Relaxed surfaces of CdAlSbTe (Pmn21)

Miller indices refer to the conventional cell with roughly a = 4.5 Å, b = 8.9 Å, c = 6.3 Å. A slab's termination, or an adsorbate's site, needn't be the most stable one. Unless it was free, the lattice is the bulk crystal's, which may come from another functional.

A (010) slab (4 Al, 4 Cd, 4 Sb and 4 Te atoms), relaxed in r2SCAN+rVV10:
16
Lattice="4.4309 0 0 0 6.3547 0 0 0 29.9926" pbc="T T F"
Te 0 1.319 7.018
Cd 2.215 2.837 7.813
Al 0 0.123 9.373
Sb 2.215 4.984 9.529
Sb 0 1.781 11.479
Al 2.215 3.283 11.583
Cd 0 0.036 13.626
Te 2.215 4.627 13.862
Te 0 1.45 16.131
Cd 2.215 3.213 16.366
Al 0 0.105 18.41
Sb 2.215 4.959 18.513
Sb 0 1.807 20.463
Al 2.215 3.3 20.619
Cd 0 6.014 22.179
Te 2.215 4.497 22.974
